Relaxed structures from a DFT study of an N vacancy near the interface of Al2O3 on Al0.25Ga0.75N(0001)

They can include metastable forms and reference structures, such as a clean host or a free molecule. Learned potentials proposed many of the starting structures, and made any amorphous part.

A periodic cell (Al71Ga56H4N74O79, charge -1), relaxed in r2SCAN:
284
Lattice="11.4785 0 0 -0.4415 11.47 0 -0.3357 -0.4538 23.5157" pbc="T T T"
N 3.465 0.895 0.027
N 5.558 3.191 0.042
N 0.338 1.734 0.147
N 8.7 2.419 0.144
N 2.512 4.025 0.128
N 10.932 4.828 0.116
N 7.835 5.516 0.074
N 0.774 10.12 0.053
N 4.693 6.307 0.211
N 6.901 8.61 0.187
N 6.503 0.18 0.315
N 1.706 7.121 0.312
N 10.041 7.875 0.341
N 3.92 9.348 0.273
N 9.068 10.936 0.299
Al 5.144 1.47 0.745
Ga 2.159 2.199 0.729
Ga 10.453 3.038 0.743
Ga 7.332 3.741 0.698
Ga 10.915 11.391 0.743
Ga 4.305 4.481 0.781
Ga 1.202 5.284 0.819
Ga 9.563 6.036 0.833
Ga 6.525 6.781 0.793
Ga 2.521 10.637 0.799
Al 8.253 0.738 0.87
Al 3.467 7.589 0.866
Ga 0.341 8.416 0.923
Ga 8.653 9.111 0.906
Al 5.644 9.851 0.872
N 11.294 0.007 2.638
N 8.192 0.714 2.744
N 5.131 1.397 2.688
N 2.136 2.181 2.697
N 10.481 3.024 2.688
N 7.375 3.751 2.692
N 4.303 4.5 2.734
N 6.515 6.812 2.743
N 3.392 7.564 2.744
N 1.225 5.327 2.762
N 9.609 6.062 2.783
N 8.716 9.109 2.817
N 5.641 9.901 2.752
N 2.491 10.666 2.766
N 0.401 8.398 2.869
Al 6.474 0.193 3.347
Ga 0.328 1.75 3.327
Ga 8.715 2.495 3.347
Ga 5.619 3.197 3.332
Al 3.4 0.917 3.367
Ga 2.532 3.987 3.354
Ga 10.937 4.781 3.393
Ga 7.833 5.525 3.372
Ga 4.747 6.291 3.369
Al 1.675 7.07 3.41
Ga 10.091 7.857 3.44
Ga 6.949 8.594 3.416
Ga 3.841 9.37 3.361
Ga 9.126 10.927 3.362
Ga 0.672 10.292 3.558
N 6.515 0.172 5.245
N 3.357 0.785 5.286
N 0.296 1.804 5.28
N 8.775 2.483 5.305
N 5.64 3.181 5.289
N 2.566 3.922 5.302
N 10.926 4.72 5.349
N 7.846 5.551 5.324
N 4.835 6.285 5.322
N 1.737 6.915 5.279
N 3.901 9.336 5.303
N 9.142 10.855 5.315
N 10.15 7.896 5.379
N 7.031 8.55 5.364
Ga -0.016 -0.107 5.71
Ga 8.283 0.686 5.916
Ga 5.143 1.383 5.907
Ga 2.092 2.143 5.934
Al 10.489 2.978 5.943
Ga 7.416 3.735 5.914
Ga 4.327 4.485 5.894
Ga 9.659 6.08 5.929
Al 6.56 6.799 5.916
Ga 3.452 7.54 5.922
Al 8.793 9.092 5.926
Ga 5.667 9.852 5.915
Ga 1.239 5.203 5.957
Ga 0.639 8.435 6.003
Al 2.503 10.433 5.97
N -0.005 -0.096 7.794
N 4.284 4.474 7.84
N 6.554 6.792 7.807
N 8.774 9.078 7.826
N 8.303 0.691 7.879
N 5.174 1.423 7.859
N 2.077 2.199 7.92
N 10.507 2.885 7.856
N 7.449 3.683 7.872
N 1.269 5.185 7.942
N 9.631 5.99 7.874
N 3.455 7.593 7.887
N 5.605 9.855 7.87
N 2.594 10.579 7.865
N 0.363 8.248 7.98
Ga 5.642 3.213 8.434
Ga 4.78 6.276 8.418
Ga 6.989 8.605 8.438
Ga 9.246 10.869 8.435
Ga 6.522 0.172 8.497
Ga 3.41 0.893 8.507
Al 0.346 1.643 8.484
Al 8.762 2.431 8.456
Al 2.587 3.936 8.479
Ga 10.923 4.698 8.506
Ga 7.859 5.505 8.465
Ga 1.703 7.008 8.531
Ga 10.075 7.767 8.511
Al 3.88 9.347 8.485
Ga 0.821 10.052 8.518
N 8.79 2.448 10.344
N 4.788 6.258 10.342
N 5.619 3.25 10.378
N 2.67 3.953 10.397
N 7.827 5.513 10.422
N 6.957 8.68 10.378
N 3.876 9.391 10.384
N 9.247 10.865 10.403
N 6.481 0.187 10.467
N 3.386 0.869 10.487
N 0.315 1.653 10.463
N 10.891 4.673 10.486
N 1.718 6.996 10.515
N 10.067 7.734 10.471
N 0.867 10.028 10.506
Ga 7.42 3.693 10.913
Ga 1.251 5.17 10.898
Ga 8.311 0.656 11.042
Ga 5.14 1.495 11.026
Ga 2.093 2.2 11.046
Al 10.475 2.903 11.029
Al 4.399 4.542 10.985
Ga 6.523 6.847 10.958
Ga 3.515 7.574 10.982
Ga 8.77 9.097 10.984
Al 5.617 9.889 10.991
Ga 0.354 8.235 11.131
Al 2.567 10.58 11.112
Ga -0.042 -0.204 11.167
Ga 9.553 5.988 11.176
H 8.372 0.645 12.578
O 4.754 4.753 12.75
O 1.171 4.967 12.734
O 6.61 7.323 12.729
O 5.361 9.887 12.735
O 7.35 3.347 12.753
O 3.888 7.462 12.789
O 9.073 8.964 12.82
O 4.747 2.017 12.852
O 10.422 2.954 12.866
O 2.608 10.778 12.916
O 1.876 2.398 12.981
O 9.009 6.097 13.014
O -0.237 10.727 12.988
O 0.24 7.871 13.053
Al 8.17 7.643 13.549
Al 5.701 3.381 13.621
Al 8.779 2.843 13.742
Al 0.53 3.532 13.661
Al 5.334 8.269 13.697
Al 3.995 6.014 13.809
Al 0.839 6.363 13.78
Al 4.188 10.711 13.825
Al 10.583 9.194 13.935
Al 3.328 2.163 13.98
Al 1.147 11.163 14.184
O 8.683 1.276 14.619
O -0.365 5.362 14.608
O 2.408 6.166 14.657
O 5.539 0.392 14.816
O 4.138 3.545 14.841
Al 9.334 5.698 14.799
O 6.969 8.549 14.755
O 5.109 6.753 14.927
O 4.254 9.29 14.868
O 3.086 0.707 15.01
O 9.593 7.6 14.989
O 0.434 0.808 15.051
O 6.676 2.91 15.094
O 9.029 3.942 15.055
O 0.758 9.661 15.126
O 9.479 10.191 15.116
Al 10.165 0.444 15.252
Al 7.038 1.083 15.434
O 0.862 3.354 15.4
O 7.526 5.842 15.535
Al 8.006 9.539 15.839
Al 6.512 7.227 16.015
Al 7.495 4.132 16.185
Al -0.114 4.744 16.33
Al 4.499 0.757 16.354
Al 2.353 6.354 16.424
O 7.264 11.005 16.406
Al 0.552 1.928 16.549
Al 4.347 3.869 16.584
Al 4.028 9.03 16.558
O 2.511 8.104 16.734
O 10.305 1.283 16.774
O 9.746 5.694 16.823
Al 0.989 9.124 16.776
O 0.74 6.14 16.891
Al 9.648 7.476 16.906
O 6.143 1.335 17.036
O 7.985 8.17 16.984
O 3.814 2.275 17.138
O 5.926 4.422 17.236
O 5.308 7.947 17.223
O 3.266 5.12 17.291
O 10.806 8.784 17.299
O 3.941 10.663 17.294
O -0.213 3.411 17.547
O 8.483 3.706 17.67
Al 7.156 0.286 17.93
Al 9.608 2.389 17.946
O 1.502 1.321 17.984
O 1.563 9.815 18.366
O 8.479 1.112 18.641
Al 9.07 5.255 18.559
Al 3.266 2.245 18.819
O 9.717 7.133 18.863
Al 5.054 7.584 18.944
Al 10.262 9.207 18.978
Al 1.51 -0.077 19.101
Al 5.88 4.553 19.06
O 5.888 10.704 19.083
O 2.092 3.597 19.204
Al 2.915 5.225 19.248
O 8.664 10.024 19.198
Al 4.069 10.577 19.219
O -0.647 10.926 19.179
Al 0.265 3.376 19.337
O 4.636 5.923 19.304
O 3.732 8.737 19.257
O 1.679 6.57 19.365
O 3.391 0.536 19.468
O 10.55 2.067 19.479
O 4.773 3.202 19.537
O 10.635 4.856 19.488
Al 1.937 8.374 19.532
Al 9.833 0.397 19.56
O 7.519 5.135 19.576
Al -0.191 6.584 19.695
Al 7.092 9.593 19.71
O 6.485 7.999 19.802
O 0.112 8.437 19.953
O 1.568 -0.334 21.015
O 6.692 2.009 21.211
O 0.529 3.543 21.218
O 3.031 5.044 21.176
O 3.963 10.538 21.195
O 9.263 0.536 21.277
O 2.035 8.598 21.35
O 3.38 2.212 21.432
Al 5.206 2.864 21.435
O 5.778 4.694 21.426
O 8.919 3.779 21.469
Al 7.577 5.062 21.526
O 10.802 6.301 21.456
O 7.199 9.683 21.478
Al 3.161 0.384 21.566
O 8.01 6.859 21.613
O 4.799 7.572 21.6
O 9.996 9.209 21.604
Al 0.457 9.529 21.632
Al 10.576 4.481 21.726
Al 8.31 2.05 21.768
Al 2.219 3.568 21.768
Al 6.605 8 21.763
Al 4.448 5.825 21.864
Al 3.649 8.936 21.928
Al 9.622 7.475 22.033
Al 8.709 10.401 22.008
H 0.014 1.299 22.642
H 6.185 -0.293 22.805
H 1.313 6.708 22.808

A periodic cell (Al71Ga56H4N74O79, charge -1), relaxed in r2SCAN:
284
Lattice="11.4785 0 0 -0.4415 11.47 0 -0.3357 -0.4538 23.5157" pbc="T T T"
N 5.595 3.195 0.028
N 0.827 10.101 0.045
N 2.537 4.016 0.128
N 10.967 4.795 0.136
N 7.863 5.503 0.069
N 0.37 1.675 0.216
N 8.744 2.404 0.159
N 4.722 6.298 0.206
N 6.943 8.593 0.178
N 3.982 9.32 0.218
N 6.559 0.172 0.305
N 1.739 7.1 0.294
N 10.069 7.852 0.339
N 9.143 10.923 0.342
Al 5.196 1.47 0.714
Ga 2.193 2.186 0.726
Ga 7.369 3.728 0.696
Ga 2.611 10.641 0.7
Ga 10.498 3 0.779
Ga 4.332 4.472 0.776
Ga 1.233 5.277 0.835
Ga 9.59 6.009 0.83
Ga 6.552 6.769 0.788
Al 3.493 7.584 0.847
Al 5.687 9.841 0.848
Al 8.308 0.721 0.889
Ga 0.377 8.395 0.903
Ga 8.686 9.093 0.912
Ga 10.996 11.324 0.855
N 2.68 10.72 2.594
N 5.206 1.423 2.653
N 2.155 2.182 2.699
N 10.536 2.957 2.731
N 7.413 3.734 2.69
N 4.314 4.498 2.732
N 6.522 6.799 2.741
N 3.393 7.571 2.734
N 5.695 9.897 2.731
N 8.261 0.684 2.761
N 1.241 5.336 2.787
N 9.623 6.017 2.777
N 0.407 8.371 2.833
N 8.732 9.086 2.82
N 10.996 11.333 2.79
Al 6.517 0.191 3.332
Al 3.473 0.955 3.297
Ga 5.649 3.209 3.323
Ga 3.892 9.384 3.312
Ga 0.378 1.651 3.397
Ga 8.745 2.473 3.364
Ga 2.539 3.987 3.354
Ga 10.955 4.742 3.4
Ga 7.838 5.51 3.368
Ga 4.742 6.296 3.357
Al 1.663 7.101 3.417
Ga 10.092 7.822 3.404
Ga 6.963 8.582 3.41
Ga 9.192 10.882 3.406
Ga 1.015 10.188 3.572
N 6.501 0.184 5.234
N 3.42 0.94 5.22
N 8.773 2.467 5.324
N 5.633 3.224 5.282
N 2.502 3.99 5.308
N 7.78 5.529 5.32
N 4.754 6.315 5.315
N 1.577 7.136 5.319
N 9.955 7.785 5.341
N 3.861 9.382 5.27
N 9.089 10.815 5.345
N 0.297 1.586 5.358
N 10.916 4.663 5.36
N 6.957 8.545 5.361
Al 2.518 10.635 5.736
Ga 8.264 0.673 5.925
Ga 5.166 1.437 5.894
Ga 2.062 2.171 5.935
Ga 7.402 3.723 5.922
Ga 4.29 4.503 5.887
Ga 9.583 5.99 5.926
Al 6.497 6.795 5.909
Ga 3.378 7.601 5.908
Al 8.694 9.062 5.938
Ga 5.624 9.869 5.906
Al 10.51 2.89 5.958
Ga 1.186 5.305 5.956
Ga 0.169 8.531 6.027
Ga 10.924 11.098 6.037
N 2.495 10.585 7.715
N 5.131 1.435 7.849
N 4.246 4.487 7.833
N 6.506 6.795 7.801
N 8.718 9.084 7.845
N 8.256 0.697 7.893
N 2.032 2.219 7.922
N 10.476 2.892 7.873
N 7.415 3.684 7.881
N 1.229 5.213 7.937
N 9.587 5.992 7.876
N 3.404 7.614 7.868
N 5.551 9.872 7.859
N -0.104 -0.053 8.005
N 0.308 8.276 7.981
Ga 5.6 3.224 8.435
Ga 4.729 6.294 8.408
Ga 6.925 8.61 8.44
Al 3.805 9.381 8.426
Ga 6.473 0.186 8.494
Ga 3.354 0.891 8.462
Al 0.305 1.68 8.549
Al 8.728 2.435 8.469
Al 2.549 3.956 8.471
Ga 10.884 4.707 8.506
Ga 7.811 5.51 8.47
Ga 1.654 7.036 8.515
Ga 10.014 7.771 8.534
Ga 0.765 10.079 8.542
Ga 9.154 10.873 8.527
N 4.743 6.273 10.333
N 3.82 9.417 10.342
N 8.756 2.456 10.359
N 5.581 3.263 10.377
N 2.634 3.969 10.389
N 7.787 5.527 10.425
N 6.904 8.69 10.379
N 6.432 0.199 10.459
N 3.342 0.873 10.455
N 0.283 1.68 10.51
N 10.854 4.689 10.487
N 1.678 7.015 10.502
N 10.023 7.748 10.483
N 0.83 10.039 10.519
N 9.175 10.876 10.479
Ga 7.383 3.705 10.915
Ga 1.216 5.187 10.89
Ga 5.094 1.504 11.01
Al 4.361 4.556 10.981
Ga 6.478 6.857 10.959
Ga 3.473 7.598 10.964
Ga 8.711 9.099 11.016
Al 5.56 9.903 10.973
Ga 8.243 0.678 11.077
Ga 2.067 2.216 11.053
Al 10.439 2.923 11.051
Ga 0.317 8.246 11.138
Al 2.528 10.594 11.109
Ga -0.085 -0.19 11.183
Ga 9.516 5.996 11.181
H 8.235 0.699 12.612
O 4.725 4.758 12.747
O 1.154 4.976 12.725
O 6.587 7.333 12.73
O 5.316 9.902 12.72
O 4.725 2.013 12.844
O 7.327 3.371 12.755
O 3.868 7.483 12.772
O 9.046 8.957 12.84
O 10.396 2.969 12.88
O 2.581 10.789 12.909
O 1.867 2.409 12.987
O 8.991 6.096 13.02
O -0.263 10.723 12.998
O 0.22 7.871 13.053
Al 5.682 3.381 13.622
Al 8.145 7.633 13.562
Al 0.513 3.545 13.664
Al 5.314 8.292 13.692
Al 8.751 2.85 13.752
Al 3.982 6.036 13.793
Al 0.828 6.367 13.778
Al 4.161 10.737 13.832
Al 10.563 9.184 13.946
Al 3.315 2.16 13.984
Al 1.133 11.152 14.181
O 8.691 1.278 14.627
O -0.368 5.354 14.605
O 2.401 6.171 14.648
O 5.548 0.397 14.819
O 4.144 3.529 14.843
Al 9.333 5.701 14.804
O 6.958 8.557 14.759
O 5.093 6.769 14.918
O 4.24 9.306 14.867
O 3.101 0.688 15.002
O 9.597 7.599 14.993
O 0.441 0.804 15.056
O 6.686 2.908 15.085
O 9.025 3.948 15.06
O 0.756 9.652 15.123
O 9.477 10.19 15.127
Al 10.17 0.444 15.257
Al 7.047 1.083 15.438
O 0.864 3.352 15.398
O 7.52 5.848 15.526
Al 8.002 9.539 15.846
Al 6.505 7.229 16.01
Al 7.5 4.133 16.184
Al -0.11 4.741 16.33
Al 4.514 0.759 16.359
Al 2.358 6.354 16.418
O 7.268 11.008 16.413
Al 0.559 1.926 16.553
Al 4.355 3.866 16.583
Al 4.033 9.032 16.559
O 2.518 8.103 16.734
O 10.312 1.28 16.781
O 9.748 5.694 16.819
Al 0.995 9.121 16.774
O 0.745 6.14 16.882
Al 9.652 7.478 16.911
O 6.157 1.341 17.042
O 7.987 8.166 16.983
O 3.823 2.274 17.142
O 5.937 4.422 17.227
O 5.314 7.948 17.222
O 3.277 5.122 17.281
O 10.813 8.783 17.3
O 3.961 10.664 17.299
O -0.202 3.408 17.546
O 8.493 3.702 17.669
Al 7.171 0.293 17.937
O 1.51 1.317 17.983
Al 9.619 2.387 17.954
O 1.58 9.813 18.359
Al 9.089 5.251 18.557
O 8.494 1.113 18.657
Al 3.301 2.252 18.834
O 9.732 7.129 18.864
Al 5.082 7.586 18.948
Al 10.28 9.205 18.981
Al 1.526 -0.078 19.097
Al 5.906 4.553 19.053
O 5.91 10.711 19.092
O 2.116 3.6 19.197
Al 2.935 5.229 19.241
O 8.686 10.027 19.193
Al 4.094 10.575 19.217
O -0.626 10.921 19.185
Al 0.286 3.373 19.334
O 4.661 5.92 19.29
O 3.754 8.733 19.257
O 1.698 6.567 19.354
O 3.414 0.537 19.465
O 10.568 2.066 19.483
O 4.814 3.195 19.529
O 10.658 4.853 19.475
Al 1.954 8.37 19.52
Al 9.855 0.393 19.567
O 7.542 5.13 19.574
Al -0.173 6.576 19.692
Al 7.12 9.61 19.727
O 6.518 8.014 19.797
O 0.131 8.428 19.947
O 1.597 -0.338 21.007
O 6.731 2.004 21.221
O 0.557 3.539 21.215
O 3.055 5.047 21.169
O 3.995 10.533 21.174
O 9.303 0.525 21.294
O 2.063 8.593 21.334
O 3.41 2.227 21.402
Al 5.243 2.863 21.432
O 5.807 4.688 21.418
Al 3.195 0.393 21.534
O 8.952 3.771 21.475
Al 7.606 5.051 21.523
O 10.831 6.283 21.459
O 7.252 9.678 21.496
O 8.043 6.845 21.603
O 4.844 7.552 21.572
O 10.03 9.196 21.61
Al 0.487 9.524 21.628
Al 10.607 4.465 21.746
Al 8.349 2.041 21.781
Al 2.246 3.57 21.766
Al 6.646 7.99 21.756
Al 4.478 5.815 21.86
Al 3.691 8.917 21.882
Al 9.652 7.46 22.032
Al 8.765 10.395 22.043
H 0.016 1.181 22.71
H 6.257 -0.298 22.795
H 1.346 6.673 22.791
N 3.181 0.465 23.489

A periodic cell (Al71Ga56H4N74O79, net moment 1 μB), relaxed in r2SCAN:
284
Lattice="11.4785 0 0 -0.4415 11.47 0 -0.3357 -0.4538 23.5157" pbc="T T T"
N 3.487 0.866 0.032
N 5.575 3.164 0.042
N 2.528 3.983 0.121
N 10.945 4.778 0.11
N 7.837 5.483 0.064
N 0.799 10.072 0.066
N 0.354 1.654 0.223
N 8.72 2.385 0.154
N 4.711 6.279 0.204
N 6.915 8.587 0.192
N 6.539 0.153 0.328
N 1.74 7.059 0.262
N 10.027 7.83 0.32
N 3.94 9.322 0.268
N 9.125 10.914 0.348
Al 5.173 1.445 0.734
Ga 2.179 2.166 0.73
Ga 7.345 3.707 0.689
Ga 10.473 2.989 0.751
Ga 4.32 4.452 0.767
Ga 1.217 5.236 0.798
Ga 9.565 5.984 0.804
Ga 6.538 6.754 0.781
Al 3.485 7.56 0.845
Ga 0.35 8.325 0.827
Ga 2.548 10.605 0.783
Al 8.288 0.708 0.894
Ga 8.663 9.084 0.905
Al 5.659 9.827 0.872
Ga 10.97 11.306 0.851
N 5.166 1.378 2.679
N 2.151 2.155 2.703
N 10.513 2.948 2.703
N 7.392 3.713 2.689
N 4.313 4.481 2.728
N 1.236 5.274 2.749
N 6.521 6.793 2.737
N 3.395 7.548 2.731
N 8.247 0.669 2.774
N 9.601 5.989 2.757
N 0.379 8.239 2.753
N 8.72 9.086 2.821
N 5.65 9.885 2.76
N 2.522 10.643 2.763
N 10.982 11.321 2.81
Al 6.504 0.176 3.348
Al 3.433 0.919 3.339
Ga 5.633 3.184 3.321
Ga 2.547 3.96 3.344
Ga 0.368 1.682 3.365
Ga 8.733 2.467 3.359
Ga 10.945 4.729 3.375
Ga 7.824 5.49 3.358
Ga 4.751 6.275 3.351
Al 1.684 7.01 3.358
Ga 10.054 7.783 3.363
Ga 6.948 8.575 3.41
Ga 3.858 9.352 3.358
Ga 9.178 10.88 3.419
Ga 0.805 10 3.508
N 6.532 0.183 5.249
N 3.407 0.914 5.253
N 0.308 1.792 5.309
N 8.779 2.485 5.318
N 5.645 3.221 5.281
N 2.552 3.979 5.297
N 10.919 4.721 5.337
N 7.81 5.553 5.313
N 4.8 6.327 5.309
N 1.685 6.997 5.254
N 10.032 7.849 5.315
N 3.797 9.41 5.313
N 6.988 8.579 5.361
N 9.23 10.855 5.37
Ga 0.382 8.362 5.809
Ga 8.309 0.684 5.933
Ga 5.187 1.439 5.904
Ga 2.093 2.206 5.949
Ga 7.413 3.742 5.919
Ga 4.321 4.517 5.889
Ga 1.219 5.244 5.948
Ga 9.607 6.04 5.915
Al 6.534 6.818 5.909
Ga 3.424 7.583 5.91
Al 8.749 9.107 5.93
Ga 5.622 9.879 5.919
Al 2.523 10.687 5.942
Ga 0.023 -0.036 5.992
Al 10.491 2.984 5.954
N 4.27 4.508 7.831
N 6.533 6.82 7.797
N 0.357 8.36 7.804
N 8.75 9.116 7.825
N 2.556 10.617 7.827
N 8.28 0.721 7.891
N 5.155 1.456 7.855
N 2.054 2.245 7.93
N 10.493 2.926 7.866
N 7.438 3.713 7.874
N 1.248 5.241 7.924
N 9.619 6.032 7.858
N 3.434 7.633 7.861
N 5.58 9.887 7.865
N -0.075 -0.018 7.967
Ga 5.627 3.249 8.441
Ga 4.758 6.31 8.412
Ga 6.963 8.63 8.438
Ga 6.498 0.204 8.504
Ga 3.389 0.942 8.515
Al 8.746 2.462 8.47
Al 2.572 3.987 8.48
Ga 10.904 4.739 8.506
Ga 7.842 5.539 8.466
Ga 1.671 7.079 8.474
Ga 10.069 7.82 8.474
Al 3.853 9.385 8.467
Ga 0.792 10.118 8.534
Ga 9.185 10.902 8.508
Al 0.325 1.717 8.561
N 4.766 6.291 10.332
N 8.775 2.48 10.354
N 5.603 3.283 10.379
N 2.653 3.996 10.39
N 7.812 5.55 10.415
N 10.069 7.777 10.431
N 6.937 8.709 10.373
N 3.852 9.427 10.364
N 6.457 0.216 10.466
N 3.365 0.903 10.484
N 0.303 1.703 10.508
N 10.874 4.712 10.477
N 1.687 7.049 10.457
N 0.847 10.057 10.499
N 9.206 10.897 10.458
Ga 7.405 3.73 10.921
Ga 1.234 5.219 10.881
Ga 5.123 1.526 11.032
Al 4.383 4.575 10.986
Ga 6.502 6.877 10.955
Ga 3.489 7.609 10.967
Ga 8.748 9.117 10.995
Al 5.593 9.917 10.989
Ga 8.274 0.698 11.071
Ga 2.084 2.247 11.072
Al 10.456 2.948 11.052
Ga 0.339 8.271 11.14
Al 2.55 10.61 11.111
Ga -0.064 -0.169 11.185
Ga 9.542 6.028 11.164
H 8.292 0.709 12.606
O 4.741 4.771 12.748
O 1.167 5.006 12.713
O 6.597 7.346 12.724
O 5.336 9.909 12.729
O 7.339 3.38 12.755
O 3.866 7.483 12.773
O 9.071 8.959 12.818
O 4.737 2.031 12.853
O 10.408 2.988 12.876
O 2.591 10.79 12.908
O 1.875 2.44 12.993
O 9.008 6.113 13.001
O 0.236 7.883 13.042
O -0.244 10.733 12.989
Al 5.694 3.397 13.629
Al 8.158 7.648 13.553
Al 0.516 3.581 13.671
Al 5.321 8.293 13.694
Al 8.763 2.853 13.751
Al 3.986 6.037 13.8
Al 0.839 6.383 13.782
Al 4.169 10.738 13.833
Al 10.575 9.195 13.944
Al 3.321 2.176 13.991
Al 1.143 11.16 14.187
O 8.694 1.284 14.628
O -0.358 5.353 14.594
O 2.405 6.175 14.656
O 5.551 0.4 14.82
O 4.147 3.552 14.843
Al 9.337 5.704 14.79
O 6.968 8.562 14.754
O 5.102 6.777 14.914
O 4.242 9.307 14.866
O 3.102 0.695 14.996
O 9.605 7.6 14.985
O 0.443 0.805 15.061
O 6.688 2.914 15.089
O 9.032 3.953 15.056
O 0.753 9.653 15.122
O 9.477 10.194 15.116
Al 10.171 0.447 15.26
Al 7.049 1.089 15.441
O 0.864 3.358 15.404
O 7.524 5.85 15.52
Al 8.005 9.545 15.846
Al 6.511 7.233 16.009
Al 7.502 4.139 16.183
Al -0.115 4.741 16.333
Al 4.516 0.756 16.357
Al 2.354 6.354 16.426
O 7.27 11.012 16.416
Al 0.557 1.93 16.555
Al 4.351 3.87 16.587
Al 4.031 9.03 16.557
O 2.515 8.103 16.735
O 10.313 1.277 16.786
O 9.747 5.691 16.818
Al 0.992 9.118 16.775
O 0.738 6.145 16.882
Al 9.651 7.473 16.907
O 6.152 1.342 17.044
O 7.989 8.167 16.98
O 3.816 2.272 17.128
O 5.931 4.426 17.232
O 5.312 7.946 17.222
O 3.268 5.119 17.294
O 10.808 8.781 17.3
O 3.955 10.662 17.299
O -0.206 3.409 17.552
O 8.489 3.7 17.668
Al 7.161 0.291 17.94
O 1.515 1.322 17.994
Al 9.61 2.381 17.956
O 1.569 9.807 18.366
Al 9.077 5.246 18.558
O 8.485 1.107 18.66
Al 3.263 2.229 18.807
O 9.724 7.118 18.866
Al 5.066 7.58 18.945
Al 10.273 9.204 18.977
Al 1.52 -0.086 19.105
Al 5.886 4.542 19.055
O 5.898 10.709 19.099
O 2.103 3.588 19.209
Al 2.922 5.218 19.247
O 8.677 10.018 19.209
Al 4.082 10.568 19.219
O -0.634 10.919 19.186
Al 0.276 3.361 19.336
O 4.646 5.917 19.31
O 3.741 8.729 19.264
O 1.685 6.559 19.363
O 3.396 0.522 19.473
O 10.558 2.058 19.484
O 4.784 3.183 19.529
O 10.64 4.84 19.496
Al 1.944 8.364 19.528
Al 9.845 0.387 19.57
O 7.525 5.121 19.574
Al -0.184 6.571 19.694
Al 7.105 9.607 19.735
O 6.489 8.015 19.813
O 0.117 8.426 19.954
O 1.578 -0.35 21.026
O 6.706 1.978 21.219
O 0.542 3.52 21.218
O 3.036 5.029 21.177
O 3.98 10.524 21.2
O 9.293 0.518 21.298
O 2.044 8.582 21.35
O 3.399 2.191 21.436
Al 5.219 2.838 21.416
O 5.785 4.665 21.419
O 8.923 3.755 21.47
Al 7.581 5.036 21.512
O 10.808 6.28 21.458
O 7.235 9.672 21.507
Al 3.176 0.366 21.561
O 8.004 6.834 21.604
O 4.813 7.552 21.605
O 10.015 9.188 21.623
Al 0.467 9.51 21.631
Al 10.583 4.454 21.71
Al 8.324 2.025 21.772
Al 2.233 3.543 21.756
Al 6.615 7.988 21.761
Al 4.462 5.802 21.852
Al 3.663 8.917 21.916
Al 9.615 7.449 22.01
Al 8.75 10.39 22.043
H 0.008 1.153 22.718
H 6.235 -0.319 22.818
H 1.381 6.62 22.757
